Relaxed structures from a DFT study of an O vacancy near the interface of amorphous Hf0.5Zr0.5O2 on amorphous SiO2

They can include metastable forms and reference structures, such as a clean host or a free molecule. Learned potentials proposed many of the starting structures, and made any amorphous part.

A periodic cell (Hf40O299Si70Zr40, charge -1, net moment 1 μB), relaxed in HSE06:
449
Lattice="11 11 0 -11 11 0 0 0 24.4819" pbc="T T T"
O -3.913 14.669 0.112
O 7.11 14.666 0.122
Hf -2.971 7.347 0.235
Si -2.982 13.324 0.193
Si 8.122 13.391 0.237
Zr -7.754 10.731 0.308
Zr 3.4 10.745 0.276
O 0.881 19.62 0.477
O 1.173 3.248 0.575
O 0.779 8.807 0.629
O 1.268 14.293 0.576
Hf -6.68 7.582 0.942
O -3.958 12.209 0.919
O 7.169 12.234 0.907
Hf 4.326 7.571 0.958
O -1.661 13.765 1.062
Zr -0.303 15.522 1.14
O -1.899 19.774 1.135
O -1.611 2.821 1.175
Zr -0.348 4.677 1.217
O 6.241 8.104 1.151
Hf -0.187 21.195 1.217
O -4.776 7.994 1.311
O 1.736 11.277 1.349
O -2.291 5.739 1.45
Zr 7.428 10.157 1.446
O -9.491 11.268 1.413
Hf -0.096 10.467 1.52
O -2.027 8.638 1.571
Zr -3.684 10.048 1.599
O -2.371 17.165 1.666
O -7.593 9.258 1.888
O 3.683 9.342 1.891
O -7.081 11.851 1.946
O 4.125 11.874 1.918
O 9.228 11.203 2.008
O -1.959 11.137 2.063
Zr 2.362 13.106 2.105
Zr -8.751 13.195 2.184
O 0.519 16.911 2.298
O 0.518 6.025 2.401
O 3.363 6.72 2.515
O -6.738 14.274 2.483
O 4.207 14.349 2.525
O 3.368 17.677 2.476
Hf -5.313 12.862 2.69
Hf 5.736 12.932 2.747
O -5.184 10.755 2.926
O 6.095 10.787 2.919
O 0.177 12.344 2.943
O -3.611 13.934 2.925
O 0.11 19.924 2.874
O 7.468 13.942 3.035
Zr -1.629 18.762 2.977
O 0.222 9.109 3.117
Hf -1.666 1.894 3.22
O 1.925 3.947 3.18
Hf -3.105 4.939 3.151
O 7.883 9.039 3.202
Hf -1.726 12.891 3.175
O -1.226 15.124 3.151
Hf -3.227 15.9 3.195
O 0.341 1.851 3.271
O -1.179 4.142 3.321
Hf 1.623 18.572 3.293
Hf 1.627 7.604 3.403
O 1.521 14.465 3.393
O -5.045 5.48 3.517
O -3.395 9.242 3.512
Zr 3.792 4.936 3.614
Zr -1.637 8.298 3.624
Zr -7.381 10.46 3.552
Zr 3.891 10.47 3.579
O -5.116 16.436 3.554
Zr 3.987 16.056 3.669
O 2.61 12.01 3.931
O -8.432 12.107 4.065
O -2.73 6.635 4.222
O -2.714 17.572 4.343
O 8.327 11.542 4.415
Zr 0.297 15.936 4.394
Zr 0.349 4.977 4.453
O -8.299 8.758 4.464
O 2.876 8.797 4.459
O -2.767 11.63 4.466
O -0.176 18.076 4.458
O 5.318 12.714 4.626
O 2.119 16.957 4.601
O 2.169 6.031 4.74
O -0.078 7.069 4.659
O -5.524 12.616 4.672
Zr 7.013 9.903 4.798
Zr -4.395 10.25 4.947
Hf 1.193 12.976 5.016
O 4.989 10.086 5.163
O -6.408 10.216 5.237
O -0.963 13.402 5.194
Hf 1.067 1.823 5.279
O 3.892 14.916 5.34
O -3.42 15.301 5.313
O -1.072 2.277 5.408
O -3.498 4.414 5.418
O -7.043 14.913 5.37
Zr -4.471 6.341 5.536
O 6.285 8.073 5.526
O -4.896 8.278 5.471
O 4.474 17.335 5.5
O -1.586 8.987 5.574
Zr -4.496 17.131 5.622
O 4.49 6.307 5.674
O 0.332 11.204 5.67
O 1.316 3.812 5.761
O 8.965 9.126 5.755
O 1.269 14.867 5.839
O -10.692 11.075 5.999
O -0.881 16.231 6.067
O -0.93 5.17 6.161
Hf -6.937 8.401 6.176
Hf 4.257 8.395 6.166
Zr -1.734 11.353 6.182
Zr 9.195 11.275 6.267
Hf -6.487 13.191 6.341
Zr -1.287 18.302 6.261
Hf 4.572 13.283 6.419
Zr -1.068 7.202 6.536
Zr -2.249 3.517 6.632
O 2.545 12.715 6.619
Zr -2.048 14.638 6.611
Hf 2.735 16.159 6.586
Hf 2.829 5.213 6.661
O -8.454 12.703 6.723
O -3.616 10.612 6.789
O -3.042 6.789 6.998
O 2.959 9.819 6.977
Zr 1.013 10.049 7.123
O 8.004 12.646 7.115
O -3.054 17.488 7.118
O -8.274 9.659 7.229
O -2.577 12.806 7.246
O 0.369 18.963 7.175
O 0.614 8.063 7.3
O 3.113 18.003 7.425
O -6.085 11.544 7.533
O 5.052 11.611 7.477
O 3.234 7.047 7.591
O -5.029 13.845 7.632
Zr 0.783 20.947 7.672
O 5.883 14.095 7.765
O -6.001 8.82 7.928
O 5.111 8.863 7.949
O -0.918 10.486 7.883
O 3.469 3.786 8.018
O 1.243 5.516 8.005
O 3.407 14.769 7.983
O 1.24 16.428 8.036
O 0.106 2.9 8.152
O -5.298 5.907 8.222
O 9.916 10.704 8.166
O 0.067 13.908 8.156
Zr -4.216 11.912 8.348
O 5.657 5.71 8.449
O -2.29 4.282 8.53
Zr 1.912 13.27 8.559
O -2.204 15.182 8.561
Zr 1.976 2.262 8.655
O 1.547 11.208 8.68
Hf 3.793 10.513 8.791
Zr 6.609 12.135 8.754
Hf -3.31 6.144 8.906
Hf -7.206 10.472 8.901
O -9.247 11.259 8.919
Hf 1.736 18.254 8.899
O -1.268 6.603 9.045
Hf 1.707 7.33 9.022
Hf -3.274 17.009 9.122
Zr -0.207 4.604 9.172
Hf 4.776 7.466 9.343
Hf -5.815 14.844 9.303
Zr -0.177 15.588 9.288
O -1.26 17.455 9.263
Hf -6.114 7.52 9.42
Hf 5.021 15.17 9.354
O 3.056 8.762 9.511
O 3.548 12.5 9.547
O 0.493 19.757 9.544
O -7.287 12.625 9.586
O -7.849 8.589 9.675
O -4.972 10.47 9.668
O 8.406 12.753 9.708
O -4.06 7.729 9.82
O 6.839 7.67 9.8
O 0.392 8.835 9.824
O -2.514 11.996 9.757
Zr -0.773 10.662 9.864
O 5.613 10.736 9.898
O 3.649 16.944 9.995
O 3.297 6.232 10.116
Zr 9.403 11.002 10.057
O -4.873 13.174 10.159
O -4.224 4.907 10.299
O 5.978 13.457 10.272
O -4.053 15.54 10.307
O 1.419 3.551 10.364
O 1.457 14.552 10.373
O 0.802 6.124 10.541
O 1.014 17.155 10.521
Hf -2.922 13.835 10.646
Hf -3.059 3.317 10.786
O 9.02 9.145 10.796
O -1.952 9.272 10.795
Zr 6.92 9.453 10.919
Zr -0.625 18.65 10.89
O -1.123 3.921 10.962
Zr -0.695 7.556 10.985
O 0.099 11.957 10.979
O -1.081 14.657 10.968
O -0.296 1.025 11.145
Zr -3.972 9.457 11.061
O -6.941 14.822 11.081
O 4.913 8.415 11.245
O 3.99 14.747 11.164
O -5.915 8.439 11.38
O -7.142 10.734 11.37
Hf 4.233 12.675 11.484
Hf 2.51 5.105 11.555
O 3.591 10.711 11.567
Hf -6.772 12.786 11.554
Hf 2.566 16.106 11.567
O -2.066 17.472 11.823
Hf 0.233 2.692 11.914
O -2.162 6.611 12.027
O 7.686 11.048 11.96
Hf 0.365 13.618 11.957
Si -6.86 9.425 12.276
Si 4.099 9.383 12.274
O -3.681 10.908 12.327
O -8.626 12.991 12.432
O 2.438 12.989 12.506
O -2.999 13.402 12.534
O 0.351 7.804 12.627
O 7.932 13.588 12.588
O 0.399 18.679 12.571
O 7.238 8.104 12.875
O 5.597 12.467 12.877
O -8.138 8.8 13.042
Si 7.184 12.205 12.988
O -5.479 12.699 13.027
O 0.961 4.42 13.057
O 3.403 5.898 13.139
O -3.804 8.25 13.107
O 0.975 15.352 13.113
O 3.44 16.981 13.132
O 2.997 8.684 13.24
Si -3.935 12.246 13.182
Si -2.647 17.941 13.225
O 5.346 9.743 13.32
Si -2.67 7.111 13.454
O -5.854 9.813 13.528
O 0.282 2.001 13.813
O 0.326 12.843 13.815
Si -9.205 12.505 13.906
O -9.127 10.93 14.044
Si 1.872 12.441 13.953
Si 6.216 8.604 14.066
O -3.349 16.793 14.122
Si 0.026 18.546 14.118
Si 0.05 7.635 14.192
O 2.045 10.881 14.157
O -1.584 18.697 14.196
O -1.551 7.875 14.35
Si -4.889 8.748 14.256
O -1.402 4.232 14.357
O -3.322 5.956 14.369
O 5.348 7.31 14.416
Si -8.809 9.416 14.394
Si 0.195 4.616 14.506
Si 4.289 6.065 14.457
Si 2.333 9.371 14.55
O 7.607 11.79 14.491
O -1.383 15.186 14.487
Si 4.281 17.114 14.49
O -5.705 7.399 14.566
Si 0.213 15.581 14.571
O -3.511 11.971 14.723
O -5.998 15.625 14.722
O 5.053 15.695 14.707
O 0.382 6.189 14.793
O 0.413 17.158 14.825
O 0.838 19.706 14.883
O 0.951 8.69 15.007
O -8.25 13.176 15.002
O 2.751 13.183 15.067
O 7.149 9.263 15.209
Si -2.681 15.821 15.237
Si -2.616 4.809 15.274
O -3.981 9.456 15.402
O -7.77 9.346 15.624
Si 7.65 10.75 15.693
O 3.362 9.336 15.801
O -3.836 14.839 15.848
O -3.802 3.851 15.854
O 0.667 3.911 15.881
O 3.513 6.381 15.865
Si -3.293 10.884 15.875
O 0.689 14.879 15.95
O 3.419 17.314 15.868
Si -5.45 14.926 16.079
Si 5.584 14.97 16.058
O -1.735 10.887 16.374
O 9.108 10.856 16.41
O -6.124 13.479 16.408
O 4.937 13.515 16.362
Si -7.675 13.019 16.499
Si 3.403 13.043 16.528
O -2.108 16.674 16.49
O -1.851 5.416 16.559
O 6.579 11.145 16.825
O 0.199 1.476 16.891
O -7.985 11.538 17.04
O 0.346 12.433 16.996
Si -7.661 9.97 17.101
O 3.183 11.567 17.111
Si 0.812 2.975 17.177
O -4.049 11.309 17.233
Si 4.285 6.287 17.29
Si 3.337 9.986 17.277
Si 0.906 13.958 17.25
O -5.95 15.849 17.334
O 5.044 15.862 17.32
Si 4.13 17.207 17.321
O 2.406 2.937 17.47
O 5.499 7.346 17.476
Si 9.953 11.656 17.538
O 2.506 13.965 17.516
O -5.822 7.396 17.635
O -6.166 9.921 17.599
Si -0.959 11.655 17.585
Si -2.159 5.696 18.108
O -8.545 9.089 18.121
O 4.697 9.806 18.088
Si -2.078 16.786 18.089
O -3.515 6.498 18.192
O 2.288 9.176 18.205
Si 6.16 10.422 18.185
Si -4.82 10.372 18.273
O -1.836 12.812 18.332
O 9.088 12.783 18.354
O 0.063 3.495 18.525
O 3.225 6.637 18.456
O 3.017 17.441 18.473
O -4.024 9.01 18.645
O 7.055 9.135 18.603
O 0.171 14.468 18.606
O -0.72 17.511 18.573
O -0.974 6.568 18.731
Si -4.614 7.507 18.697
Si 6.484 7.619 18.729
O 10.425 10.589 18.662
O -3.272 17.655 18.653
O -0.582 10.618 18.78
O -2.278 15.34 18.766
O -2.387 4.315 18.905
Si -1.322 14.117 19.147
Si -1.379 3.093 19.159
Si 2.561 7.922 19.208
Si 2.624 18.867 19.174
O 6.241 11.53 19.328
O -5.075 11.188 19.628
O 1.177 7.45 19.802
O 1.228 18.648 19.886
Si -0.301 18.21 19.962
Si -0.37 7.219 20.061
O -5.049 7.087 20.201
O 5.795 7.286 20.152
Si 9.966 10.185 20.164
O -7.31 8.319 20.322
Si -1.091 10.238 20.275
O -1.122 19.577 20.276
O -1.065 8.636 20.42
O 3.485 8.381 20.47
O -2.599 10.751 20.513
O 8.534 10.814 20.532
Si 7.096 11.509 20.678
O -1.338 2.855 20.772
Si -4.012 11.464 20.797
O -1.385 13.895 20.764
O -3.833 13.053 20.903
O 7.212 13.045 21.105
Si -6.223 7.522 21.228
Si 4.634 7.538 21.242
O -0.508 17.131 21.166
O 0.032 21.832 21.202
O -0.551 6.195 21.305
O -0.153 10.941 21.398
Si -2.687 13.825 21.729
Si -2.588 2.849 21.808
O 3.952 6.178 21.797
O 6.246 10.698 21.762
O 4.008 17.244 21.849
O -3.257 15.282 22.113
O -3.146 4.318 22.168
O -4.635 10.932 22.171
O -5.54 8.468 22.365
O 5.324 8.374 22.465
O 1.02 1.803 22.714
Si -10.518 11.26 22.683
O 1.063 12.873 22.747
Si -0.343 17.531 22.732
O 1.041 18.436 22.683
O 1.012 7.574 22.795
Si 0.445 11.356 22.837
O 5.258 15.187 22.84
O 2.58 4.058 22.922
Si -0.34 6.632 22.851
O -5.83 15.142 22.865
O 2.654 15.101 22.901
Si 3.857 5.091 23.014
Si 6.089 9.71 22.993
O -9.223 10.219 23.043
Si 3.943 16.119 23.025
O 1.738 10.295 23.11
O -2.472 13.03 23.144
Si -4.88 9.716 23.171
O 8.715 13.103 23.225
O -1.608 18.386 23.172
Si -4.26 4.61 23.319
Si -4.337 15.56 23.293
O -1.588 7.478 23.354
Si 1.664 19.595 23.58
Si 1.948 2.757 23.668
O -4.21 6.139 23.735
Si 1.574 8.727 23.741
Si 2.045 13.802 23.652
O -4.256 17.09 23.701
O 7.471 9.368 23.771
O 10.453 10.902 23.841
O -0.261 16.312 23.82
O -0.168 5.395 23.887
O -7.766 8.525 23.934
O -3.536 9.327 23.996
O 3.163 8.609 24.071
O -0.487 11.121 24.105
O 5.269 10.456 24.163
O -7.941 12.761 24.299
O 3.154 12.836 24.319
O 3.904 5.907 24.4
O -5.833 10.26 24.369
O 3.968 16.88 24.438
Hf -3.054 18.429 24.478

A periodic cell (Hf40O299Si70Zr40, charge -2), relaxed in HSE06:
449
Lattice="11 11 0 -11 11 0 0 0 24.4819" pbc="T T T"
O 7.075 14.768 0.022
Hf -2.942 7.391 0.142
Zr 3.31 10.763 0.243
Si 7.98 13.422 0.176
O -3.757 14.743 0.165
Hf -3.003 18.428 0.199
Zr -7.619 10.779 0.272
Si -2.816 13.407 0.251
O 0.846 8.631 0.492
O 1.466 14.069 0.456
O 1.211 3.289 0.562
O 0.918 19.795 0.713
Hf -6.644 7.583 0.915
O 6.967 12.337 0.884
Hf 4.3 7.604 0.957
O -3.787 12.275 0.953
O -1.715 2.845 1.075
O -1.494 13.781 1.145
Zr -0.404 4.637 1.16
O -4.725 8.021 1.199
O 6.182 8.072 1.181
Hf -0.176 10.228 1.223
O 1.539 11.335 1.271
Zr 0.081 15.439 1.3
O -1.917 19.873 1.295
O -1.933 8.766 1.418
Zr 7.271 10.177 1.436
O -9.286 11.263 1.358
O -2.315 5.879 1.481
Zr -3.648 10.154 1.521
Hf -0.187 21.479 1.493
O -7.362 9.336 1.873
O 3.456 9.297 1.915
O 8.967 11.26 1.93
O -6.944 11.936 1.912
O 3.924 11.925 1.896
O -2.513 17.339 1.905
O -1.777 11.173 2.09
Zr -8.73 13.125 2.088
O 0.612 5.868 2.329
Zr 2.212 13.118 2.259
O 0.451 17.156 2.278
O 3.365 17.743 2.442
O 3.394 6.691 2.518
O -6.822 14.384 2.558
O 4.15 14.351 2.586
Hf 5.655 12.948 2.74
Hf -5.299 12.99 2.778
O 1.557 14.994 2.828
O 0.11 1.33 2.911
O 5.851 10.822 2.907
O 7.333 14.06 2.95
O 0.24 9.077 2.971
O -5.061 10.877 2.959
O -3.532 13.994 3.025
Hf -1.795 1.932 3.124
O 0.077 20.132 3.054
O -1.248 4.15 3.216
Hf -3.155 5.018 3.171
O 7.564 9.087 3.186
Hf -1.7 12.917 3.224
O -1.176 15.178 3.229
Hf 1.549 18.683 3.228
Zr -1.741 19.069 3.219
Hf 1.64 7.582 3.324
O -3.414 9.176 3.339
O 0.328 12.758 3.251
Hf -3.124 16.014 3.337
O 1.45 3.433 3.424
Zr -1.628 8.314 3.508
Zr -7.248 10.495 3.526
O -5.087 5.54 3.585
Zr 3.765 10.461 3.568
Zr 3.918 16.098 3.641
Zr 3.978 5.069 3.727
O -5.057 16.473 3.693
O -8.451 12.042 3.932
O 2.554 12.042 4.073
O -2.692 6.663 4.32
O 8.113 11.647 4.301
Zr 0.308 4.936 4.393
O -8.239 8.818 4.433
Zr 0.327 16.052 4.369
O -0.101 7.077 4.498
O 2.796 8.744 4.482
O -2.729 11.574 4.471
O -2.693 17.631 4.52
O -0.105 18.129 4.484
O 2.134 5.95 4.642
O 2.157 17.036 4.611
O -5.607 12.748 4.684
O 5.299 12.728 4.654
Zr 6.801 9.964 4.832
Zr -4.281 10.128 4.92
Hf 1.101 1.943 5.021
O -1.048 2.368 5.188
O 4.785 10.125 5.22
O -6.284 10.215 5.237
Hf 1.067 12.81 5.273
O -1.031 13.288 5.341
O -1.915 20.045 5.28
O 3.813 3.873 5.354
O -3.444 4.411 5.439
O -1.683 9.042 5.434
O 3.902 14.954 5.35
O -4.862 8.197 5.465
O -3.41 15.386 5.465
O 4.415 6.28 5.607
O 6.167 8.106 5.613
O -10.753 11.13 5.616
O 1.317 14.814 5.621
O 4.448 17.345 5.598
Zr -4.493 6.249 5.672
Zr -4.538 17.169 5.845
O 1.227 3.85 5.861
Zr 9.1 11.294 6.048
O -0.913 5.224 6.089
Hf -6.907 8.417 6.146
O 0.306 11.119 6.073
O -0.864 16.246 6.074
Hf 4.098 8.389 6.187
Zr -1.286 18.328 6.199
Zr -1.158 7.233 6.343
Zr -1.795 11.355 6.269
Hf -6.489 13.242 6.437
Hf 4.491 13.271 6.385
Zr -2.079 3.558 6.619
Hf 2.716 5.147 6.613
O -8.584 12.644 6.633
Hf 2.754 16.199 6.595
O 2.53 12.724 6.734
Zr -2.053 14.606 6.671
O -3.641 10.542 6.797
O -3.005 6.739 7.092
O 8.138 12.717 7.108
O 0.383 19.051 7.141
O -8.272 9.723 7.245
O 2.758 9.692 7.198
O -2.731 12.817 7.233
O -2.974 17.724 7.158
Zr 0.771 21.086 7.178
O 0.478 7.936 7.255
O 3.164 6.994 7.522
O 4.953 11.574 7.508
O -5.166 14.21 7.545
O 3.133 18.037 7.49
O -6.08 11.634 7.627
Zr 0.805 9.938 7.685
O 5.859 13.973 7.74
O 9.735 10.357 7.778
O -5.975 8.824 7.913
O 3.359 3.709 7.994
O 5.015 8.86 7.963
O 3.395 14.807 7.998
O 1.203 16.518 7.993
O -0.083 2.974 8.088
O 1.224 5.427 8.066
O -1.127 10.562 8.141
O 0.117 13.972 8.117
O -5.249 5.785 8.202
O 5.776 5.907 8.159
Zr 1.782 2.262 8.505
Zr -4.16 11.678 8.544
Zr 6.661 12.134 8.478
O -2.306 4.191 8.557
O -2.221 15.274 8.598
O -10.084 11.406 8.681
Zr 1.954 13.259 8.662
Hf 1.582 18.42 8.788
Hf -7.148 10.391 8.929
Hf 3.804 10.468 8.881
O 1.719 11.248 8.918
Hf -3.285 6.056 9.019
Hf 1.744 7.24 8.959
Hf -3.226 17.129 9.059
Hf -5.917 15.082 9.217
Zr -0.233 4.587 9.282
O -1.268 6.45 9.276
Hf -6.184 7.419 9.345
Zr -0.163 15.635 9.276
Hf 4.866 7.494 9.39
Hf 5.045 15.065 9.385
O -1.229 17.514 9.36
O -7.734 12.299 9.54
O -7.93 8.535 9.617
O 0.464 8.75 9.629
O 3.681 12.59 9.581
O 0.359 19.932 9.619
O 3.142 8.606 9.671
O 6.023 10.545 9.704
O 8.451 12.233 9.728
O -2.604 12.492 9.714
O -4.137 7.668 9.794
Zr 10.078 10.837 9.753
O 6.908 7.716 9.851
O -5.311 10.549 9.866
O 3.621 5.948 9.998
O -5.068 13.322 10.038
O 3.768 16.809 10.021
Zr -1.478 10.817 10.091
O 6.055 13.297 10.215
O 1.386 3.501 10.337
O -4.157 4.702 10.314
O -4.221 15.798 10.27
O 1.419 14.581 10.382
O 1.06 17.288 10.51
O 1.012 6.114 10.563
Hf -3.008 3.011 10.702
O 9.037 9.327 10.722
Hf -3.074 14.144 10.653
O -1.114 3.692 10.985
Zr -0.59 7.566 10.986
O -1.936 9.057 10.967
Zr -4.02 9.384 11.02
O -7.018 14.671 11.027
O -1.149 14.822 10.982
Zr -0.605 18.716 10.975
Zr 7.013 9.458 11.056
O -0.256 12.004 11.112
O -0.101 0.891 11.151
O 4.008 14.715 11.229
O -6.037 8.3 11.281
O 5.068 8.404 11.359
O -7.358 10.603 11.419
O 3.818 10.682 11.359
Hf -6.773 12.647 11.35
Hf 2.586 5.034 11.523
Hf 4.217 12.724 11.563
Hf 2.577 16.123 11.553
O -2.015 6.423 11.949
Hf 0.242 13.656 11.929
Hf 0.328 2.591 11.955
O -2.049 17.698 12.026
O -3.327 10.977 12.079
Si -6.877 9.314 12.233
Si 4.128 9.384 12.261
O 7.371 10.946 12.272
O 2.341 12.878 12.442
O -8.556 12.961 12.435
O -3.145 13.554 12.508
O 7.918 13.486 12.567
O 0.405 18.918 12.64
O 0.43 7.631 12.666
O -5.468 12.435 12.793
O -3.721 8.085 12.971
Si -3.883 12.193 12.992
O 5.498 12.621 13.05
O 1.01 15.407 13.041
O 0.958 4.316 13.117
O 3.464 5.904 13.093
O 7.235 8.265 13.082
O 2.879 8.767 13.079
O 3.433 16.929 13.149
O -7.993 8.666 13.211
Si 7.064 12.245 13.167
Si -2.614 6.919 13.331
O -5.651 9.721 13.287
Si -2.602 18.158 13.444
O 5.177 9.795 13.475
O 0.38 1.85 13.838
O 0.255 12.982 13.825
Si -9.073 12.445 13.91
Si 1.751 12.427 13.915
Si -4.787 8.622 14.105
O 1.747 10.849 14.079
O -8.889 10.882 14.102
O -3.346 5.771 14.202
Si 0.058 7.471 14.212
Si 6.127 8.73 14.222
Si 0.086 18.688 14.192
O -1.55 7.664 14.311
O -1.363 15.255 14.348
Si 4.309 6.082 14.443
Si 2.201 9.369 14.432
O -3.255 17.001 14.361
O -1.511 18.934 14.366
O -1.398 4.119 14.521
O -5.646 7.325 14.465
O 5.311 7.376 14.499
Si -8.632 9.376 14.519
O -3.539 11.889 14.549
Si 0.235 15.64 14.479
Si 4.303 17.074 14.486
Si 0.209 4.493 14.584
O 7.538 11.937 14.688
O 5.005 15.626 14.744
O -5.893 15.682 14.679
O 0.416 17.219 14.738
O 0.411 6.062 14.889
O 0.917 8.586 14.993
O 2.722 13.082 15.009
O -8.163 13.169 15.014
O 0.993 19.719 15.03
Si -2.683 4.763 15.284
O -3.909 9.348 15.252
Si -2.56 15.853 15.272
O 7.017 9.43 15.384
O 3.286 9.389 15.626
Si -3.384 10.831 15.731
O 3.46 6.302 15.828
O -7.588 9.323 15.752
Si 7.722 10.855 15.846
O 0.69 3.767 15.949
O 7.145 14.795 15.886
O -3.743 14.892 15.85
O 0.704 14.945 15.862
O 3.521 17.374 15.895
Si -5.359 14.978 16.038
Si 5.528 14.897 16.097
O -5.997 13.52 16.339
O 9.27 10.836 16.375
O -1.881 10.927 16.351
O 4.854 13.444 16.39
O -2.1 5.602 16.538
Si -7.526 13.026 16.483
Si 3.305 12.989 16.506
O -1.792 16.457 16.562
O 0.2 12.51 16.879
O 0.394 1.323 17.03
O -4.341 11.204 16.973
Si 3.338 9.967 17.127
O -7.706 11.544 17.066
O 2.991 11.53 17.104
Si 0.944 2.861 17.25
Si -7.607 9.961 17.231
O 6.934 11.307 17.173
Si 0.816 14.006 17.161
Si 4.171 6.21 17.284
O -5.912 15.867 17.294
Si 4.291 17.259 17.322
O 5.004 15.793 17.362
O 2.549 2.906 17.483
O -5.446 7.258 17.494
Si -1.052 11.691 17.516
O 2.408 13.948 17.458
O 5.224 7.396 17.599
Si 10.065 11.565 17.598
O 4.818 9.92 17.664
O -6.242 9.705 18.006
Si -2.058 5.71 18.135
O 2.439 9.054 18.103
Si -2.106 16.722 18.116
O -8.678 9.192 18.169
Si -4.813 10.357 18.243
O -3.438 17.569 18.183
Si 6.191 10.401 18.258
O -1.912 12.809 18.347
O 3.048 6.425 18.429
O 9.213 12.733 18.356
O 0.06 14.528 18.503
O 3.243 17.661 18.483
O 0.226 3.384 18.609
O -0.705 6.452 18.598
O 6.987 9.044 18.644
O -3.886 9.071 18.583
O -0.603 10.609 18.637
O -3.253 6.564 18.725
Si 6.418 7.532 18.678
Si -4.473 7.564 18.747
O -2.229 4.256 18.796
O 10.391 10.493 18.777
O -0.904 17.526 18.798
O -2.393 15.334 18.884
Si -1.26 3.039 19.165
Si 2.623 7.829 19.152
Si -1.378 14.12 19.151
Si 2.594 18.969 19.215
O -4.888 11.347 19.494
O 5.98 11.272 19.578
O 1.211 18.532 19.845
O 1.237 7.591 19.876
Si -0.303 7.198 19.968
Si -1.057 10.185 20.137
Si -0.313 18.183 20.139
O 5.971 7.091 20.172
O -5.177 7.308 20.175
O -1.113 8.578 20.221
O 3.687 8.275 20.298
Si 9.906 10.168 20.296
O -7.46 8.472 20.445
O -2.506 10.772 20.512
O -1.083 19.566 20.502
O 8.413 10.72 20.552
O -1.299 2.833 20.78
Si -3.914 11.503 20.752
Si 7.016 11.492 20.782
O -1.321 13.895 20.765
O 7.235 13.074 20.901
O -3.749 13.075 20.995
O -0.548 6.184 21.211
Si 4.784 7.491 21.201
O -0.014 10.827 21.194
Si -6.331 7.63 21.253
O 10.891 10.899 21.359
O -0.409 17.118 21.359
Si -2.616 2.838 21.732
O 4.065 6.189 21.828
Si -2.59 13.867 21.784
O 3.935 17.296 21.8
O -4.642 10.875 22.028
O -3.131 4.328 22.057
O 6.3 10.953 22.105
O -3.17 15.324 22.148
O 5.42 8.476 22.329
O -5.613 8.49 22.444
O 1.051 12.786 22.622
O 1.05 1.86 22.721
O 1.096 7.435 22.693
Si 0.475 11.258 22.665
O 5.282 15.274 22.69
Si -0.322 6.584 22.77
Si -10.54 11.332 22.805
O 2.712 15.026 22.82
O 2.655 4.095 22.901
O -5.729 15.159 22.946
Si 3.93 16.13 22.946
Si -0.227 17.485 22.939
O 1.055 18.523 22.878
Si 3.95 5.103 23.045
O 1.745 10.199 23.017
Si -4.832 9.742 23.128
Si 6.109 9.725 23.1
O -9.251 10.276 23.114
Si -4.243 4.678 23.19
O -2.32 13.104 23.2
O 8.546 13.063 23.159
O -1.506 7.51 23.291
Si -4.231 15.62 23.347
O -1.527 18.243 23.43
Si 2.149 13.645 23.486
Si 1.998 2.811 23.65
O -4.136 6.212 23.578
Si 1.655 8.615 23.602
O -4.195 17.154 23.728
O -0.24 5.338 23.807
O 7.494 9.346 23.848
O 3.294 12.569 23.845
Si 1.623 19.708 23.774
O -3.46 9.37 23.906
O -0.545 10.942 23.852
O -7.77 8.624 24.012
O 3.23 8.584 23.965
O 10.509 11.072 24.046
O 0.018 16.25 23.966
O -7.881 12.829 24.285
O 3.935 5.915 24.426
O 5.258 10.282 24.372
O -5.666 10.383 24.367
O 3.983 16.892 24.366
